Relaxed point defects in YIn2SbO7 (Cmcm)

Each is one defect in a periodic cell, named by the atoms that it adds and removes. Nearby atoms may have rearranged, and its site needn't be the most stable one. Unless it was free, the lattice is the bulk crystal's, which may come from another functional.

One interstitial Cl atom (ClIn12O42Sb6Y6, charge -1), loosely relaxed in r2SCAN:
67
Lattice="3.5939 -5.1435 -7.4186 3.5939 5.1435 -7.4186 7.1879 0 7.4186" pbc="T T T"
Y 7.013 -0.106 -11.119
O 7.228 1.356 -9.36
O 7.18 -1.494 -9.343
In 5.37 2.448 -9.324
In 5.471 -2.736 -9.245
O 10.877 0.726 -9.227
O 6 3.776 -7.781
O 5.046 -1.262 -7.642
O 9.257 -1.255 -7.628
Y 7.215 0.005 -7.474
Y 14.161 -0.071 -7.419
Sb 10.741 -0.002 -7.42
O 6.001 -3.638 -7.329
O 5.018 1.309 -7.342
O 9.303 1.32 -7.229
In 5.322 2.531 -5.658
O 3.573 -3.494 -5.56
In 9.017 -2.486 -5.57
In 5.343 -2.419 -5.587
O 7.21 -1.36 -5.605
O 10.744 -0.727 -5.577
O 3.565 -0.542 -5.596
O 7.153 1.524 -5.62
In 8.891 2.738 -5.609
O 3.265 3.515 -5.575
Cl 5.241 4.907 -5.572
O 9.314 1.324 -3.997
O 12.231 1.257 -3.926
O 5.016 1.351 -3.949
O 8.789 -3.801 -3.802
O 6.029 -3.612 -3.847
O 2.059 1.268 -3.83
Sb 3.576 0.019 -3.723
Y 7.188 0.012 -3.732
Sb 10.732 -0.004 -3.74
O 5.056 -1.251 -3.569
O 2.138 -1.318 -3.544
O 9.267 -1.266 -3.53
O 12.139 -1.325 -3.433
O 8.764 3.88 -3.402
O 5.942 3.867 -3.309
In 5.504 -2.688 -1.924
In 8.914 -2.698 -1.874
O 7.22 -1.463 -1.898
O 3.707 0.664 -1.9
O 10.693 0.67 -1.898
O 7.209 1.366 -1.907
In 9.066 2.414 -1.865
In 5.341 2.454 -1.854
O 10.771 -3.787 -1.774
O 10.82 3.612 -1.77
O 5.169 -1.279 -0.312
O 8.556 3.809 -0.264
O 9.331 -1.358 -0.22
Y 7.175 -0.042 -0.055
Sb 10.742 -0.01 -0.055
Sb 3.718 0.021 -0.04
O 5.183 1.348 0.082
O 9.252 1.248 0.151
O 8.632 -3.908 0.31
In 9.043 -2.403 1.857
O 7.203 -1.412 1.85
O 4.227 -0.455 1.854
O 7.102 1.384 1.857
In 8.721 2.575 1.855
Sb 3.717 0.035 3.749
Y 7.177 -0.04 3.749

One interstitial Cl atom (ClIn12O42Sb6Y6, charge +1), loosely relaxed in r2SCAN:
67
Lattice="3.5939 -5.1435 -7.4186 3.5939 5.1435 -7.4186 7.1879 0 7.4186" pbc="T T T"
Y 7.143 0.079 -11.091
O 10.637 0.657 -9.297
O 7.19 1.405 -9.255
In 5.307 2.463 -9.273
O 7.257 -1.479 -9.18
In 5.474 -2.617 -9.147
O 5.796 3.849 -7.684
Y 3.637 -5.055 -7.502
O 9.426 -1.334 -7.471
O 5.05 -1.245 -7.512
Y 7.184 0.008 -7.401
Sb 10.772 0.105 -7.438
O 5.753 -3.836 -7.259
O 9.303 1.331 -7.213
O 5.026 1.359 -7.191
O 3.932 3.997 -5.654
O 3.566 -3.601 -5.609
In 5.305 -2.468 -5.573
O 7.149 -1.404 -5.563
O 3.421 -0.562 -5.554
O 11.058 -0.525 -5.566
O 7.27 1.468 -5.584
In 5.647 2.719 -5.595
In 8.945 2.728 -5.577
In 8.932 -2.519 -5.514
Cl 3.072 2.624 -4.682
O 5.689 -3.921 -3.973
O 5.176 1.16 -3.953
O 9.344 1.311 -3.94
O 12.259 1.379 -3.902
O 8.592 -3.84 -3.845
Sb 3.667 -0.068 -3.671
Y 7.202 0.008 -3.734
Sb 10.816 0.047 -3.678
O 2.17 1.314 -3.736
Sb 7.158 5.107 -3.711
O 5.044 -1.426 -3.562
O 9.362 -1.291 -3.621
O 5.782 3.738 -3.504
O 8.677 3.861 -3.543
O 2.131 -1.241 -3.449
O 12.228 -1.118 -3.165
In 9.092 2.427 -1.964
O 10.808 -3.704 -1.895
In 5.483 -2.729 -1.872
In 8.942 -2.655 -1.917
O 7.197 -1.495 -1.913
O 3.759 0.66 -1.858
O 7.201 1.398 -1.857
O 10.781 3.687 -1.854
O 10.757 0.776 -1.839
In 5.353 2.441 -1.801
O 8.645 3.956 -0.38
O 9.352 -1.266 -0.279
O 5.1 -1.303 -0.223
Y 7.176 -0.094 -0.077
Sb 3.63 -0.007 -0.029
Sb 10.763 0.061 0.007
O 8.644 -3.755 0.099
O 9.207 1.293 0.069
O 5.057 1.3 0.228
In 8.4 2.765 1.29
In 9.073 -2.402 1.826
O 7.217 -1.397 1.84
O 3.634 -0.67 1.834
O 7.079 1.4 1.907
Y 7.175 -0.024 3.729

One interstitial Cl atom (ClIn12O42Sb6Y6, atomic moments summing to 0.9 μB), loosely relaxed in r2SCAN:
67
Lattice="3.5939 -5.1435 -7.4186 3.5939 5.1435 -7.4186 7.1879 0 7.4186" pbc="T T T"
Y 6.992 -0.049 -11.063
In 5.489 -2.734 -9.261
O 7.192 -1.493 -9.327
O 7.226 1.371 -9.334
In 5.359 2.465 -9.306
O 10.827 0.711 -9.249
O 5.04 -1.292 -7.66
O 5.978 3.748 -7.705
O 9.279 -1.272 -7.625
Y 7.225 -0.008 -7.451
Y 14.165 -0.009 -7.47
Sb 10.745 0.003 -7.423
O 5.935 -3.717 -7.265
O 5.054 1.283 -7.327
O 9.304 1.314 -7.227
O 3.54 -3.469 -5.569
In 9.01 -2.492 -5.573
In 5.309 -2.376 -5.592
O 7.2 -1.371 -5.595
O 10.769 -0.707 -5.578
O 3.61 -0.564 -5.594
O 7.192 1.49 -5.602
In 5.405 2.513 -5.646
In 8.906 2.729 -5.599
O 3.386 3.51 -5.602
Cl 5.098 4.908 -5.546
O 9.321 1.318 -3.984
O 5.967 -3.698 -3.917
O 2.095 1.296 -3.892
O 5.043 1.327 -3.927
O 12.226 1.282 -3.911
O 8.765 -3.815 -3.822
Sb 3.584 0.016 -3.725
Y 7.206 -0.001 -3.723
Sb 10.742 0.001 -3.736
O 2.125 -1.29 -3.533
O 5.045 -1.276 -3.54
O 9.291 -1.279 -3.533
O 12.18 -1.318 -3.481
O 5.945 3.819 -3.364
O 8.772 3.866 -3.427
In 5.501 -2.695 -1.91
In 8.914 -2.686 -1.878
O 7.212 -1.478 -1.906
O 3.626 0.674 -1.892
O 10.709 0.669 -1.89
O 7.229 1.37 -1.891
In 9.083 2.421 -1.86
In 5.353 2.45 -1.857
O 10.786 -3.758 -1.812
O 10.82 3.643 -1.777
O 5.163 -1.284 -0.298
O 9.316 -1.318 -0.225
O 8.587 3.825 -0.239
Sb 3.71 0.006 -0.04
Y 7.18 -0.025 -0.049
Sb 10.76 -0.007 -0.048
O 5.157 1.334 0.089
O 9.295 1.282 0.185
O 8.626 -3.874 0.257
O 7.191 -1.395 1.845
O 7.114 1.414 1.845
In 8.745 2.615 1.845
In 9.022 -2.39 1.852
O 4.091 -0.502 1.851
Sb 3.72 0.008 3.742
Y 7.186 -0.018 3.72
